Relaxed crystal structures

Sr4Sn3O10 (I4/mmm), relaxed in r2SCAN+rVV10:
{"group": "I4/mmm", "cell": {"a": 4.05, "c": 28.708}, "sites": [["Sr", "4e", 0, 0, 0.2963], ["Sr", "4e", 0, 0, 0.4304], ["Sn", "2a", 0, 0, 0], ["Sn", "4e", 0, 0, 0.1416], ["O", "4c", 0, 0.5, 0], ["O", "4e", 0, 0, 0.0706], ["O", "4e", 0, 0, 0.2128], ["O", "8g", 0, 0.5, 0.1399]]}

BaSr5O6 (C2/m), relaxed in r2SCAN+rVV10:
{"group": "C2/m", "cell": {"a": 6.38, "b": 11.05, "c": 6.372, "beta": 109.51}, "sites": [["Ba", "2a", 0, 0, 0], ["Sr", "2d", 0, 0.5, 0.5], ["Sr", "4g", 0, 0.3335, 0], ["Sr", "4h", 0, 0.1679, 0.5], ["O", "4i", 0.2595, 0, 0.7437], ["O", "8j", 0.2426, 0.3275, 0.7457]]}

Sr14Nb6O29 (P1), relaxed in r2SCAN+rVV10:
{"group": "P1", "cell": {"a": 5.926, "b": 10.261, "c": 12.373, "alpha": 72.41, "beta": 91.63, "gamma": 89.24}, "sites": [["Sr", "1a", 0, 0, 0], ["Sr", "1a", 0.0102, 0.1982, 0.4062], ["Sr", "1a", -0.0442, 0.3985, 0.7927], ["Sr", "1a", 0.5028, 0.6885, 0.4133], ["Sr", "1a", -0.0486, 0.3058, 0.1033], ["Sr", "1a", 0.4595, 0.3893, 0.3134], ["Sr", "1a", -0.0242, 0.4881, 0.504], ["Sr", "1a", 0.4491, 0.6074, 0.7285], ["Sr", "1a", -0.034, 0.6846, 0.8981], ["Sr", "1a", 0.5286, 0.794, 0.0825], ["Sr", "1a", 0.0366, 0.9041, 0.3013], ["Sr", "1a", 0.5503, -0.0033, 0.4971], ["Sr", "1a", 0.0266, 0.0813, 0.7095], ["Sr", "1a", 0.4652, 0.222, 0.9121], ["Nb", "1a", 0.4983, 0.091, 0.1975], ["Nb", "1a", 0.5091, 0.2935, 0.6221], ["Nb", "1a", 0.4731, 0.505, 0.0163], ["Nb", "1a", -0.0183, 0.5925, 0.2135], ["Nb", "1a", 0.0097, 0.8042, 0.5945], ["Nb", "1a", 0.5033, 0.895, 0.7931], ["O", "1a", 0.2679, 0.3116, 0.5052], ["O", "1a", 0.7219, 0.2757, 0.5098], ["O", "1a", 0.2385, 0.1325, 0.0856], ["O", "1a", 0.7083, 0.1092, 0.0703], ["O", "1a", 0.7701, 0.1024, 0.2891], ["O", "1a", 0.3199, 0.1189, 0.3183], ["O", "1a", 0.7252, 0.23, 0.7549], ["O", "1a", 0.257, 0.2861, 0.7294], ["O", "1a", 0.2201, 0.4563, 0.9323], ["O", "1a", 0.6814, 0.449, 0.9117], ["O", "1a", 0.7666, 0.5736, 0.0838], ["O", "1a", 0.2769, 0.5942, 0.1022], ["O", "1a", 0.1841, 0.6108, 0.3321], ["O", "1a", 0.7326, 0.5728, 0.3113], ["O", "1a", 0.8181, 0.793, 0.4701], ["O", "1a", 0.271, 0.8152, 0.5053], ["O", "1a", 0.2091, 0.8231, 0.7316], ["O", "1a", 0.7026, 0.8026, 0.6979], ["O", "1a", 0.7812, 0.9137, 0.871], ["O", "1a", 0.3273, 0.9649, 0.8957], ["O", "1a", 0.5143, 0.3331, 0.1315], ["O", "1a", 0.048, 0.3995, 0.2524], ["O", "1a", 0.5805, 0.4827, 0.5956], ["O", "1a", 0.0438, 0.6044, 0.6642], ["O", "1a", 0.4903, 0.6978, 0.9036], ["O", "1a", -0.0476, 0.7941, 0.1429], ["O", "1a", 0.4625, 0.8989, 0.2405], ["O", "1a", -0.044, -0.0021, 0.5544], ["O", "1a", 0.4667, 0.0609, 0.6694]]}
